Relaxed structures: P4/mmm MnPd(001) on Pnma SrRuO3(010)

2 cells of MnPd(001) on 1 of SrRuO3(010), with [100] along [100]; the film is strained by −2.0% and −2.7% in the plane and +2.6% along its normal. The learned potential PET-MAD placed the film on the substrate, for up to three pairs of terminations. DFT then relaxed up to 6 Å on each side of the interface, with the rest of the substrate held and the rest of the film rigid, and the same atoms of each slab alone.

The interface (16 Mn, 18 O, 16 Pd, 6 Ru and 6 Sr atoms), relaxed in r2SCAN+rVV10:
62
Lattice="5.5315 0 0 0 5.5681 0 0 0 38.4" pbc="T T F"
Sr 2.642 0.018 6.886
Sr 5.408 2.766 6.886
O 2.786 3.092 6.886
O 0.02 5.261 6.886
O 3.987 1.23 8.623
O 1.221 1.554 8.623
Ru 0 0 8.848
Ru 2.766 2.784 8.848
O 4.31 4.014 9.074
O 1.545 4.338 9.074
O 5.511 0.307 10.81
O 2.745 2.476 10.81
Sr 0.124 2.802 10.81
Sr 2.889 5.55 10.81
O 4.313 4.003 12.547
O 1.547 4.343 12.538
Ru 5.527 0.003 12.759
Ru 2.758 2.773 12.76
O 3.974 1.219 12.98
O 1.207 1.559 12.989
Sr 5.393 2.766 14.721
O 2.758 3.047 14.703
O 0.023 5.298 14.697
Sr 2.649 5.566 14.708
O 3.845 1.131 16.616
O 1.055 1.678 16.714
Ru 2.72 2.81 16.801
O 4.431 3.869 16.842
Ru 5.5 5.553 16.801
O 1.686 4.523 16.857
Mn 4 1.315 18.577
Mn 1.248 1.479 18.585
Mn 4.156 4.121 18.66
Mn 1.396 4.245 18.658
Pd 2.71 0.012 20.489
Pd 5.476 0.018 20.469
Pd 2.712 2.78 20.474
Pd 5.481 2.787 20.487
Mn 1.331 1.396 22.321
Mn 4.098 1.403 22.32
Mn 1.323 4.18 22.31
Mn 4.09 4.187 22.311
Pd 2.711 0.007 24.159
Pd 5.477 0.007 24.159
Pd 2.711 2.791 24.159
Pd 5.477 2.791 24.159
Mn 1.328 1.399 26.005
Mn 4.094 1.399 26.005
Mn 1.328 4.184 26.005
Mn 4.094 4.184 26.005
Pd 2.711 0.007 27.852
Pd 5.477 0.007 27.852
Pd 2.711 2.791 27.852
Pd 5.477 2.791 27.852
Mn 1.328 1.399 29.698
Mn 4.094 1.399 29.698
Mn 1.328 4.184 29.698
Mn 4.094 4.184 29.698
Pd 2.711 0.007 31.544
Pd 5.477 0.007 31.544
Pd 2.711 2.791 31.544
Pd 5.477 2.791 31.544

The strained slab of P4/mmm MnPd(001) alone (16 Mn and 16 Pd atoms), relaxed in r2SCAN+rVV10:
32
Lattice="5.5315 0 0 0 5.5681 0 0 0 26.88" pbc="T T F"
Mn 1.316 1.393 6.976
Mn 4.081 1.393 6.976
Mn 1.316 4.177 6.976
Mn 4.081 4.177 6.976
Pd 2.699 0 8.803
Pd 5.464 0 8.803
Pd 2.699 2.784 8.803
Pd 5.464 2.784 8.803
Mn 1.316 1.393 10.674
Mn 4.082 1.393 10.674
Mn 1.316 4.177 10.674
Mn 4.082 4.177 10.674
Pd 2.699 0.001 12.517
Pd 5.464 0.001 12.517
Pd 2.699 2.785 12.517
Pd 5.464 2.785 12.517
Mn 1.316 1.393 14.363
Mn 4.081 1.393 14.363
Mn 1.316 4.177 14.363
Mn 4.081 4.177 14.363
Pd 2.699 0.001 16.209
Pd 5.464 0.001 16.209
Pd 2.699 2.785 16.209
Pd 5.464 2.785 16.209
Mn 1.316 1.393 18.056
Mn 4.081 1.393 18.056
Mn 1.316 4.177 18.056
Mn 4.081 4.177 18.056
Pd 2.699 0.001 19.902
Pd 5.464 0.001 19.902
Pd 2.699 2.785 19.902
Pd 5.464 2.785 19.902
